Relaxed structures from a DFT study of an ordered monolayer of the silanetriol C6H8O3Si (O-H* + R-Si(OH)3 → O-Si(OH)2R* + H2O, R = phenyl) on α-quartz SiO2(0001) with 9.7 geminal silanols per nm²

They can include metastable forms, forms that only their symmetry keeps from distorting, and reference structures, such as a clean host or a free molecule. Many lattices were held, and may come from another functional. Learned potentials proposed many of the starting structures, and made any amorphous part.

A slab (12 C, 20 H, 28 O and 12 Si atoms), relaxed in rev-vdW-DF2 with the first 16 atoms held:
72
Lattice="-8.2789 -1.5933 0 0.9199 -4.7798 0 0 0 36" pbc="T T F"
H -7.355 -5.67 1.009
O -7.06 -4.745 1
H -3.676 -2.483 1.009
O -3.381 -1.558 1
H -5.324 -4.774 1.192
H -1.645 -1.588 1.192
O -4.417 -4.506 1.441
O -0.738 -1.32 1.441
Si -3.253 -5.405 2.098
Si 0.427 -2.218 2.098
O -2.282 -4.266 2.697
O -6.881 -2.673 2.697
O 0.051 -3.242 3.291
O -4.549 -1.649 3.291
Si -1.215 -4.04 3.89
Si -5.814 -2.447 3.89
O -5.309 -3.87 4.493
O -1.619 -0.681 4.49
O -1.919 -3.215 5.108
O -6.521 -1.624 5.107
Si -5.636 -4.897 5.716
Si -1.947 -1.706 5.715
O -3.407 -1.405 6.347
O -7.095 -4.613 6.361
O -4.544 -4.706 6.901
O -0.854 -1.517 6.9
Si -3.254 -5.424 7.567
Si 0.422 -2.248 7.578
O -2.361 -4.262 8.284
O -6.941 -2.695 8.294
O 0.054 -3.336 8.734
O -4.523 -1.749 8.712
Si -5.698 -2.658 9.349
Si -1.135 -4.242 9.36
O -5.261 -4.211 9.642
O -1.633 -1.022 9.625
H -4.641 -4.342 10.427
H -0.98 -1.167 10.384
H -6.525 -4.772 10.729
O -1.533 -3.656 10.831
O -6.079 -2.06 10.822
H -2.841 -1.578 10.8
O -6.992 -5.124 11.543
O -3.273 -1.916 11.638
O -0.143 -1.343 11.726
O -3.838 -4.521 11.836
H 0.212 -2.281 11.766
H -3.486 -5.46 11.852
Si -7.238 -1.796 11.938
Si -2.633 -3.392 12.011
H -5.11 -3.321 13.448
C -6.658 -1.821 13.696
C -2.042 -3.459 13.776
H -1.104 -1.507 13.817
H -2.944 -5.406 14.139
C -5.628 -2.663 14.15
H -7.235 -5.152 14.319
C -1.362 -2.394 14.396
C -6.426 -5.815 14.639
C -2.393 -4.567 14.572
C -5.276 -2.694 15.501
C -1.026 -2.442 15.749
H -4.464 -3.345 15.831
C -2.071 -4.61 15.929
C -6.089 -5.862 15.992
H -0.492 -1.601 16.198
C -5.968 -1.907 16.423
C -1.383 -3.549 16.52
H -3.279 -0.701 16.521
H -6.635 -5.239 16.705
H -5.695 -1.937 17.482
H -1.129 -3.585 17.584

A slab (12 C, 20 H, 28 O and 12 Si atoms), relaxed in rev-vdW-DF2 with the first 16 atoms held:
72
Lattice="-8.2789 -1.5933 0 0.9199 -4.7798 0 0 0 36" pbc="T T F"
H -7.355 -5.67 1.009
O -7.06 -4.745 1
H -3.676 -2.483 1.009
O -3.381 -1.558 1
H -5.324 -4.774 1.192
H -1.645 -1.588 1.192
O -4.417 -4.506 1.441
O -0.738 -1.32 1.441
Si -3.253 -5.405 2.098
Si 0.427 -2.218 2.098
O -2.282 -4.266 2.697
O -6.881 -2.673 2.697
O 0.051 -3.242 3.291
O -4.549 -1.649 3.291
Si -1.215 -4.04 3.89
Si -5.814 -2.447 3.89
O -5.298 -3.865 4.495
O -1.614 -0.676 4.497
O -1.928 -3.212 5.102
O -6.527 -1.622 5.103
Si -5.642 -4.896 5.712
Si -1.957 -1.706 5.714
O -7.104 -4.59 6.337
O -3.417 -1.388 6.338
O -4.568 -4.722 6.916
O -0.879 -1.538 6.916
Si -3.275 -5.442 7.573
Si 0.407 -2.269 7.577
O -2.407 -4.277 8.318
O -6.989 -2.712 8.327
O 0.059 -3.422 8.68
O -4.533 -1.815 8.676
Si -1.139 -4.275 9.349
Si -5.716 -2.681 9.354
O -1.6 -1.056 9.62
O -5.226 -4.223 9.657
H -5.942 -4.655 10.22
H -2.304 -1.488 10.2
O -1.493 -3.677 10.825
O -6.09 -2.059 10.817
H -0.629 -1.292 10.926
H -4.267 -4.524 11.02
O -6.855 -5.101 11.535
O -3.159 -1.956 11.545
H -7.632 -4.535 11.782
H -3.905 -1.372 11.844
O -0.126 -1.369 11.793
O -3.767 -4.596 11.886
Si -2.605 -3.428 12.01
Si -7.239 -1.81 11.96
H -5.098 -3.398 13.419
C -6.642 -1.901 13.71
C -2.012 -3.536 13.77
H -1.044 -1.602 13.844
H -2.949 -5.473 14.103
C -5.608 -2.75 14.138
H -7.209 -5.242 14.378
C -1.317 -2.492 14.409
C -2.377 -4.654 14.546
C -6.397 -5.911 14.675
C -5.239 -2.803 15.484
H -4.423 -3.46 15.793
C -0.983 -2.569 15.762
C -2.05 -4.729 15.901
C -6.044 -5.98 16.024
H -0.438 -1.743 16.225
C -5.918 -2.031 16.428
C -1.348 -3.689 16.511
H -3.266 -0.829 16.475
H -6.581 -5.368 16.753
H -5.631 -2.079 17.483
H -1.09 -3.75 17.573

A slab (12 C, 20 H, 28 O and 12 Si atoms), relaxed in rev-vdW-DF2 with the first 16 atoms held:
72
Lattice="-8.2789 -1.5933 0 0.9199 -4.7798 0 0 0 36" pbc="T T F"
H -7.355 -5.67 1.009
O -7.06 -4.745 1
H -3.676 -2.483 1.009
O -3.381 -1.558 1
H -5.324 -4.774 1.192
H -1.645 -1.588 1.192
O -4.417 -4.506 1.441
O -0.738 -1.32 1.441
Si -3.253 -5.405 2.098
Si 0.427 -2.218 2.098
O -2.282 -4.266 2.697
O -6.881 -2.673 2.697
O 0.051 -3.242 3.291
O -4.549 -1.649 3.291
Si -1.215 -4.04 3.89
Si -5.814 -2.447 3.89
O -5.321 -3.893 4.444
O -1.609 -0.655 4.545
O -1.939 -3.19 5.09
O -6.506 -1.645 5.121
Si -5.636 -4.901 5.681
Si -1.972 -1.703 5.745
O -7.119 -4.653 6.295
O -3.405 -1.361 6.41
O -4.554 -4.64 6.849
O -0.879 -1.589 6.974
Si -3.301 -5.335 7.596
Si -7.789 -3.888 7.559
O -2.36 -4.15 8.23
O -6.88 -2.725 8.219
H -1.549 -1.457 8.619
O 0.067 -3.35 8.726
O -4.567 -1.633 8.746
Si -1.158 -4.22 9.336
Si -5.693 -2.644 9.369
O -5.044 -4.116 9.531
O -1.687 -1.042 9.507
H -4.793 -4.406 10.447
O -1.498 -3.766 10.844
O -6.215 -2.064 10.784
H -2.918 -1.74 10.792
H -0.721 -1.297 10.926
O -3.279 -2.07 11.65
O -6.875 -5.01 11.669
O -0.273 -1.275 11.807
H -3.507 -5.6 11.906
O -3.815 -4.654 11.869
H -7.707 -4.536 11.883
Si -2.62 -3.535 12.044
Si -7.328 -1.759 11.953
H -5.181 -3.466 13.315
C -6.682 -1.949 13.685
C -1.998 -3.609 13.793
H -1.041 -1.667 13.85
C -5.65 -2.824 14.064
H -3.832 -0.776 14.137
H -7.198 -5.282 14.429
C -1.306 -2.556 14.421
C -2.348 -4.728 14.574
C -6.395 -5.975 14.69
C -5.243 -2.914 15.398
H -4.43 -3.59 15.67
C -0.963 -2.627 15.772
C -2.014 -4.794 15.927
C -6.01 -6.085 16.027
H -0.419 -1.796 16.228
C -5.884 -2.159 16.381
C -1.318 -3.745 16.528
H -3.223 -0.894 16.506
H -6.519 -5.484 16.786
H -5.568 -2.239 17.426
H -1.054 -3.798 17.588

A slab (8 H, 24 O and 10 Si atoms), relaxed in rev-vdW-DF2 with the first 16 atoms held:
42
Lattice="-8.2789 -1.5933 0 0.9199 -4.7798 0 0 0 36" pbc="T T F"
H -7.355 -5.67 1.009
O -7.06 -4.745 1
H -3.676 -2.483 1.009
O -3.381 -1.558 1
H -5.324 -4.774 1.192
H -1.645 -1.588 1.192
O -4.417 -4.506 1.441
O -0.738 -1.32 1.441
Si -3.253 -5.405 2.098
Si 0.427 -2.218 2.098
O -2.282 -4.266 2.697
O -6.881 -2.673 2.697
O 0.051 -3.242 3.291
O -4.549 -1.649 3.291
Si -1.215 -4.04 3.89
Si -5.814 -2.447 3.89
O -5.335 -3.878 4.491
O -1.654 -0.691 4.492
O -1.897 -3.218 5.12
O -6.496 -1.625 5.12
Si -5.616 -4.899 5.728
Si -1.936 -1.712 5.728
O -7.08 -4.693 6.411
O -3.4 -1.506 6.41
O -4.479 -4.644 6.868
O -0.8 -1.459 6.87
Si -3.173 -5.333 7.538
Si -7.772 -3.741 7.54
O -2.09 -4.234 8.045
O -6.69 -2.642 8.047
O 0.067 -2.97 8.877
O -4.532 -1.375 8.875
Si -1.191 -3.884 9.367
Si -5.789 -2.289 9.367
O -5.039 -3.54 10.098
O -1.364 -0.356 10.099
H -5.445 -4.429 10.285
H -1.769 -1.245 10.284
H -3.096 -3.174 10.38
O -2.128 -2.972 10.376
H -7.693 -1.579 10.381
O -6.725 -1.377 10.376

A slab (12 C, 24 H, 40 O and 17 Si atoms), relaxed in rev-vdW-DF2 with the first 24 atoms held:
93
Lattice="-8.2789 -1.5933 0 5.5193 -6.3731 0 0 0 36" pbc="T T F"
H -2.756 -7.263 1.009
O -2.461 -6.338 1
H 0.924 -4.077 1.009
O 1.218 -3.152 1
H -3.676 -2.483 1.009
O -3.381 -1.558 1
H -0.725 -6.367 1.192
H -5.324 -4.774 1.192
H -1.645 -1.588 1.192
O 0.182 -6.099 1.441
O -4.417 -4.506 1.441
O -0.738 -1.32 1.441
Si 1.347 -6.998 2.098
Si -3.253 -5.405 2.098
Si 0.427 -2.218 2.098
O 2.318 -5.86 2.697
O -2.282 -4.266 2.697
O -6.881 -2.673 2.697
O -3.629 -6.429 3.291
O 0.051 -3.242 3.291
O -4.549 -1.649 3.291
Si 3.385 -5.634 3.89
Si -1.215 -4.04 3.89
Si -5.814 -2.447 3.89
O -0.733 -5.471 4.494
O -5.296 -3.86 4.505
O -1.651 -0.695 4.475
O 2.7 -4.796 5.115
O -1.905 -3.234 5.117
O -6.527 -1.621 5.106
Si -1.04 -6.49 5.728
Si 2.682 -3.291 5.738
Si -1.985 -1.723 5.692
O -3.483 -1.534 6.285
O -2.482 -6.237 6.428
O 1.212 -3.001 6.382
O 0.088 -6.266 6.882
O -4.488 -4.682 6.915
O -0.901 -1.478 6.879
Si 1.38 -7.027 7.49
Si 0.451 -2.106 7.512
Si -3.202 -5.386 7.624
O 2.486 -5.967 8.01
O -6.887 -2.498 8.079
O -2.182 -4.279 8.255
O 0.078 -3.029 8.799
O -4.516 -1.588 8.767
O -3.637 -6.362 8.858
Si 3.357 -5.633 9.344
Si -5.796 -2.446 9.296
Si -1.06 -4.008 9.413
O -5.183 -3.917 9.651
O -0.213 -5.339 9.881
H 2.583 -3.155 9.895
O -1.572 -0.542 10.174
H 1.436 -4.954 10.309
O 2.407 -4.712 10.334
H -1.948 -1.449 10.257
H -0.719 -5.907 10.518
O -6.404 -1.739 10.625
O -1.746 -3.266 10.719
H -4.427 -3.807 11.046
O -2.142 -5.574 11.713
H -0.703 -0.305 11.707
H 1.286 -7.036 11.771
O -4.069 -3.695 11.981
H -2.592 -6.348 12.15
Si -2.463 -4.002 12.059
Si -6.79 -2.104 12.204
O -0.084 -0.044 12.44
H -5.759 -4.023 12.531
O 1.584 -2.127 12.453
C 1.021 -6.911 12.826
H 2.822 -5.802 13.273
H 0.219 -3.816 13.313
C -5.692 -1.1 13.313
C 1.89 -6.216 13.668
C -1.877 -3.436 13.712
C -0.515 -3.48 14.046
H -3.865 -2.967 14.453
C -0.479 -7.306 14.676
C -2.799 -3.018 14.691
C 1.573 -6.071 15.019
H -6.925 -1.352 15.082
C -0.076 -3.071 15.305
C 0.385 -6.607 15.521
H 0.992 -3.083 15.535
H 2.257 -5.537 15.685
C -2.364 -2.646 15.962
C -1 -2.658 16.266
H 0.128 -6.475 16.575
H -3.091 -2.324 16.71
H -0.658 -2.346 17.256

A slab (12 C, 24 H, 40 O and 17 Si atoms), relaxed in rev-vdW-DF2 with the first 24 atoms held:
93
Lattice="-12.8783 0 0 0.9199 -4.7798 0 0 0 36" pbc="T T F"
O -7.061 -4.745 1
H -11.955 -4.077 1.009
O -11.66 -3.152 1
H -3.676 -2.483 1.009
O -3.381 -1.558 1
H -8.275 -0.89 1.009
H -5.324 -4.774 1.192
H -9.924 -3.181 1.192
H -1.645 -1.588 1.192
O -4.417 -4.506 1.441
O -9.017 -2.913 1.441
O -0.738 -1.32 1.441
Si -7.852 -3.812 2.098
Si 0.427 -2.218 2.098
Si -4.173 -0.625 2.098
O -2.282 -4.266 2.697
O -6.881 -2.673 2.697
O -11.481 -1.08 2.697
O 0.051 -3.242 3.291
O -4.549 -1.649 3.291
O -9.148 -0.056 3.291
Si -1.215 -4.04 3.89
Si -5.814 -2.447 3.89
Si -10.414 -0.854 3.89
O -5.331 -3.883 4.484
O -9.89 -2.275 4.478
O -1.666 -0.687 4.508
O -1.917 -3.216 5.111
O -6.504 -1.638 5.117
O -11.099 -0.023 5.12
Si -10.192 -3.287 5.718
Si -1.985 -1.717 5.732
Si -6.569 -0.128 5.708
O -7.135 -4.718 6.337
O -11.657 -2.985 6.351
O -3.457 -1.512 6.397
O -4.552 -4.67 6.887
O -9.081 -3.07 6.891
O -0.876 -1.485 6.903
Si -7.797 -3.836 7.538
Si -12.425 -2.172 7.531
Si -4.184 -0.613 7.552
O -2.21 -4.305 8.117
O -6.679 -2.832 8.128
O -11.498 -1.011 8.197
O 0.063 -3.192 8.73
O -8.26 -4.75 8.797
O -4.641 -1.493 8.84
Si -1.333 -3.73 9.364
Si -10.406 -0.84 9.391
Si -5.898 -2.328 9.48
H -3.173 -2.464 9.741
O -9.66 -2.213 9.879
O -2.22 -2.486 9.993
H -7.962 -1.807 10.125
H -10.095 -3.029 10.228
O -5.118 -3.435 10.376
O -7.033 -1.567 10.381
H -1.962 -1.005 10.355
O -1.877 -0.012 10.539
O -11.045 -0.02 10.676
O -12.318 -2.139 11.452
O -4.665 -0.456 11.495
H -0.008 -4.662 11.862
Si -4.834 -4.066 11.881
H -12.159 -2.971 11.984
Si -11.769 -0.714 12.027
H -7.571 -0.515 12.11
H -4.286 -0.979 12.229
H -9.32 -2.336 12.406
O 0.777 -4.523 12.485
H -2.03 -3.309 12.549
O -6.236 -4.552 12.592
C -4.076 -2.919 13.148
C -2.678 -2.777 13.249
C -9.549 -1.854 13.363
C -10.631 -0.958 13.468
H -5.965 -2.311 14.016
C -4.879 -2.224 14.075
C -2.107 -1.961 14.229
H -1.02 -1.861 14.289
H -7.949 -2.887 14.365
C -8.758 -2.16 14.469
C -10.903 -0.384 14.722
H -10.824 -4.474 14.831
C -4.312 -1.397 15.047
C -2.922 -1.264 15.123
C -9.032 -1.568 15.703
H -4.957 -0.846 15.735
C -10.104 -0.681 15.829
H -2.476 -0.609 15.876
H -8.413 -1.807 16.572
H -10.322 -0.217 16.794

A slab (12 C, 24 H, 40 O and 17 Si atoms), relaxed in rev-vdW-DF2 with the first 24 atoms held:
93
Lattice="-8.2789 -1.5933 0 5.5193 -6.3731 0 0 0 36" pbc="T T F"
H -2.756 -7.263 1.009
O -2.461 -6.338 1
H 0.924 -4.077 1.009
O 1.218 -3.152 1
H -3.676 -2.483 1.009
O -3.381 -1.558 1
H -0.725 -6.367 1.192
H -5.324 -4.774 1.192
H -1.645 -1.588 1.192
O 0.182 -6.099 1.441
O -4.417 -4.506 1.441
O -0.738 -1.32 1.441
Si 1.347 -6.998 2.098
Si -3.253 -5.405 2.098
Si 0.427 -2.218 2.098
O 2.318 -5.86 2.697
O -2.282 -4.266 2.697
O -6.881 -2.673 2.697
O -3.629 -6.429 3.291
O 0.051 -3.242 3.291
O -4.549 -1.649 3.291
Si 3.385 -5.634 3.89
Si -1.215 -4.04 3.89
Si -5.814 -2.447 3.89
O -0.721 -5.473 4.483
O -5.304 -3.861 4.511
O -1.653 -0.69 4.487
O 2.688 -4.786 5.108
O -1.882 -3.225 5.128
O -6.544 -1.639 5.096
Si -1.065 -6.506 5.695
Si 2.656 -3.287 5.744
Si -1.961 -1.713 5.716
O -2.548 -6.262 6.312
O -3.459 -1.529 6.318
O 1.207 -2.98 6.421
O 0.021 -6.33 6.89
O -4.521 -4.668 6.933
O -0.862 -1.439 6.889
Si 1.355 -7.024 7.498
Si -3.214 -5.422 7.537
Si 0.445 -2.112 7.576
O 2.377 -5.858 7.966
O -2.141 -4.359 8.13
O -6.882 -2.566 8.255
O -3.632 -6.402 8.77
O 0.015 -3.048 8.827
O -4.521 -1.599 8.777
Si 3.327 -5.61 9.273
Si -1.095 -4.102 9.35
Si -5.778 -2.378 9.45
O -0.151 -5.362 9.804
O -1.872 -0.706 9.897
H 2.618 -3.075 10.086
H -0.505 -6.221 10.168
H 1.449 -4.889 10.209
O -5.272 -3.743 10.171
O 2.423 -4.666 10.292
H -1.058 -0.934 10.412
O -1.898 -3.565 10.639
O -6.353 -1.363 10.639
H -2.894 -1.181 11.301
O -3.135 -6.798 11.597
O 0.204 -1.4 11.558
H -4.476 -4.185 11.721
Si -7.463 -1.486 11.882
H -3.301 -5.9 11.994
Si -2.544 -3.223 12.092
O -3.188 -1.718 12.081
H -0.14 -4.967 12.33
H -0.085 -1.972 12.302
O -3.757 -4.319 12.401
C -0.16 -4.322 13.212
C -1.214 -3.4 13.387
H -5.152 -2.69 13.41
C -1.289 -7.68 13.609
H 1.69 -5.132 13.968
C 0.884 -4.411 14.134
C -5.697 -2.026 14.079
H -2.856 -6.283 14.183
C -1.98 -6.849 14.514
C -1.181 -2.562 14.522
H -1.966 -1.812 14.66
C 0.896 -3.571 15.249
C -0.135 -2.647 15.443
C -5.272 -1.9 15.403
H -4.4 -2.463 15.747
C -1.558 -6.726 15.838
H 1.722 -3.621 15.963
C -0.439 -7.433 16.282
H -0.108 -1.97 16.3
H -2.099 -6.067 16.521
H -0.102 -7.329 17.317
